Relaxed crystal structures

Ti5VC4 (C2/m), relaxed in r2SCAN:
{"group": "C2/m", "cell": {"a": 13.106, "b": 3.055, "c": 6.038, "beta": 104.41}, "sites": [["Ti", "2a", 0, 0, 0], ["Ti", "4i", 0.3356, 0, 0.6483], ["Ti", "4i", 0.3377, 0, 0.1777], ["V", "2c", 0, 0, 0.5], ["C", "4i", 0.1684, 0, 0.5935], ["C", "4i", 0.4989, 0, 0.2517]]}
